Relaxed surfaces of ZnO (P4/nmm)

Miller indices refer to the conventional cell with roughly a = 3.7 Å, c = 3.3 Å. A slab's termination, or an adsorbate's site, needn't be the most stable one. Unless it was free, the lattice is the bulk crystal's, which may come from another functional.

A (112) slab (16 O and 16 Zn atoms), relaxed in r2SCAN+rVV10 with the first 12 atoms held:
32
Lattice="5.3108 0 0 0 6.166 0 0 0 24.7334" pbc="T T F"
Zn 1.328 3.184 11.018
Zn 3.983 3.184 11.018
O 2.655 4.692 10.962
O 2.655 1.675 11.073
O 0 2.405 12.311
Zn 1.328 0.896 12.367
Zn 3.983 0.896 12.367
O 0 5.554 12.422
O 2.655 0.118 13.66
Zn 1.328 4.775 13.716
Zn 3.983 4.775 13.716
O 2.655 3.267 13.772
O 0.82 2.541 6.985
Zn 1.872 3.96 7.643
Zn 2.015 1.266 7.753
O 2.439 5.663 8.2
Zn 4.885 2.361 8.415
O 3.066 2.701 8.479
O 5.238 0.74 9.53
Zn 3.948 5.485 9.491
O 0.039 3.966 9.722
Zn 1.303 5.713 9.992
Zn 4.008 2.246 14.741
O 5.271 3.993 15.011
O 0.072 1.053 15.203
Zn 1.363 2.474 15.243
O 2.244 5.257 16.254
Zn 0.426 5.597 16.318
O 2.872 2.296 16.534
Zn 3.296 0.526 16.981
Zn 3.439 3.999 17.09
O 4.491 5.418 17.749

A (001) slab (10 O and 10 Zn atoms), relaxed in r2SCAN+rVV10 with the first 6 atoms held:
20
Lattice="3.7553 0 0 0 3.7553 0 0 0 27.9084" pbc="T T F"
O 2.816 2.816 11.54
O 0.939 0.939 13.236
Zn 2.816 0.939 13.954
Zn 0.939 2.816 13.954
O 2.816 2.816 14.673
O 0.939 0.939 16.369
O 0.939 0.939 6.982
Zn 2.816 0.939 7.651
Zn 0.939 2.816 7.651
O 2.816 2.816 8.331
O 0.939 0.939 10.117
Zn 2.816 0.939 10.825
Zn 0.939 2.816 10.825
Zn 2.816 0.939 17.083
Zn 0.939 2.816 17.083
O 2.816 2.816 17.792
O 0.939 0.939 19.578
Zn 2.816 0.939 20.257
Zn 0.939 2.816 20.257
O 2.816 2.816 20.927

A (112) slab (24 O and 24 Zn atoms), relaxed in r2SCAN+rVV10 with the first 20 atoms held:
48
Lattice="5.3108 0 0 0 6.166 0 0 0 30.13" pbc="T T F"
O 0 2.405 12.311
Zn 1.328 0.896 12.367
Zn 3.983 0.896 12.367
O 0 5.554 12.422
O 2.655 0.118 13.66
Zn 1.328 4.775 13.716
Zn 3.983 4.775 13.716
O 2.655 3.267 13.772
O 0 3.997 15.009
O 0 0.98 15.121
Zn 1.328 2.488 15.065
Zn 3.983 2.488 15.065
Zn 1.328 0.201 16.414
Zn 3.983 0.201 16.414
O 2.655 1.71 16.358
O 2.655 4.858 16.47
O 0 5.589 17.708
O 0 2.571 17.819
Zn 1.328 4.08 17.763
Zn 3.983 4.08 17.763
O 0.833 2.519 6.605
Zn 1.845 0.991 7.276
Zn 2.045 3.766 7.283
O 2.711 5.464 7.661
O 3.037 2.286 8.145
Zn 4.946 2.333 8.099
Zn 4.376 5.395 8.612
O 0.377 0.559 8.72
O 4.822 3.771 9.474
Zn 1.847 6.015 9.765
Zn 3.061 2.888 10.083
O 2.176 4.436 10.715
O 2.678 1.188 10.917
Zn 0.416 3.853 11.197
Zn 4.895 1.124 18.933
O 2.633 3.789 19.213
O 3.135 0.541 19.415
Zn 2.249 2.088 20.047
Zn 3.463 5.127 20.365
O 0.488 1.205 20.656
O 4.934 4.417 21.41
Zn 0.935 5.748 21.518
Zn 0.365 2.643 22.031
O 2.274 2.69 21.985
O 2.599 5.678 22.469
Zn 3.266 1.211 22.847
Zn 3.466 3.986 22.854
O 4.478 2.458 23.525

A (001) slab (14 O and 14 Zn atoms), relaxed in r2SCAN+rVV10 with the first 6 atoms held:
28
Lattice="3.7553 0 0 0 3.7553 0 0 0 34.1741" pbc="T T F"
O 2.816 2.816 14.673
O 0.939 0.939 16.369
Zn 2.816 0.939 17.087
Zn 0.939 2.816 17.087
O 2.816 2.816 17.806
O 0.939 0.939 19.501
O 0.939 0.939 6.972
Zn 2.816 0.939 7.641
Zn 0.939 2.816 7.641
O 2.816 2.816 8.321
O 0.939 0.939 10.098
Zn 2.816 0.939 10.807
Zn 0.939 2.816 10.807
O 2.816 2.816 11.52
O 0.939 0.939 13.237
Zn 2.816 0.939 13.955
Zn 0.939 2.816 13.955
Zn 2.816 0.939 20.219
Zn 0.939 2.816 20.219
O 2.816 2.816 20.937
O 0.939 0.939 22.654
Zn 2.816 0.939 23.368
Zn 0.939 2.816 23.368
O 2.816 2.816 24.076
O 0.939 0.939 25.853
Zn 2.816 0.939 26.533
Zn 0.939 2.816 26.533
O 2.816 2.816 27.202
